Computed properties of Lu2AsTe (P-6m2)

Lu2AsTe was derived from Sc2AsTe (P63/mmc; itself a constructed crystal) by replacing Sc by Lu, then rearranging the As and Te atoms into a pattern of space group P-6m2.

Structure relaxed by r2SCAN in our DFT code. Also run on that structure: the hybrid HISS+SOC (our DFT code). Relaxed separately: PBEsol (our DFT code).

Computing times, on virtual CPUs of a shared AMD EPYC server
Method | k-points | One run
r2SCAN (our DFT code) | 9×9×1 | 78 s on 2 CPUs
r2SCAN (VASP) | 9×9×1 | not given
PBEsol (our DFT code) | 9×9×1 | 68 s on 1 CPU
r2SCAN+SOC (our DFT code) | 9×9×1 | 2.3 min on 4 CPUs
HISS+SOC (our DFT code) | 9×9×1 | 12 min on 16 CPUs
HSE06 (our DFT code) | 9×9×1 | 2.8 min on 12 CPUs
One run is the wall time to compute the 16-atom cell from scratch, at fixed geometry with those k-points, plus any analysis of its bands, orbitals and charges, which differs between methods.

HISS+SOC tends to make a metal's bands too wide and its moments too large, so a GGA is often nearer to measurement. HISS is a doubly range-separated hybrid on PBE, with exact exchange only at middle range. The density of states is a broadened average over interpolated bands, and can be 20% or more from the value at the Fermi level itself. The k-mesh alone can make changes of about 3% in the density of states, so its trend here is hardly resolved.

The crystal is hexagonal (P-6m2). Its primitive cell in POSCAR format:
Lu2AsTe
1.0
4.0848 0 0
-2.0424 3.5376 0
0 0 27.9704
Lu As Te
8 4 4
Direct
0.3333 0.6667 0.2952
0.3333 0.6667 0.8164
0.6667 0.3333 0.1852
0.6667 0.3333 0.684
0.6667 0.3333 0.0648
0.6667 0.3333 0.566
0.3333 0.6667 0.4336
0.3333 0.6667 0.9548
0 0 0.0069
0 0 0.2431
0.3333 0.6667 0.125
0.3333 0.6667 0.625
0 0 0.499
0 0 0.751
0.6667 0.3333 0.3668
0.6667 0.3333 0.8832

Method | Formation energy (eV/atom) | Volume per atom (Å³) | Density of states within 0.4 eV of E_F (states/eV per atom)
r2SCAN | −1.498 | 25.26 | 0.38
PBEsol | −1.305 | 24.43 | 0.39
HISS+SOC | n/a | n/a | 0.33

It has no band gap in r2SCAN, and the states at the Fermi level are mainly Lu d. It has none in HISS+SOC or HSE06 either. TM in the program VASP has no result, as it failed a test of convergence.

At 0 K, PBEsol finds no imaginary vibration at the zone centre. In r2SCAN another ordering, of space group P63/mmc, lies 113 meV/atom lower.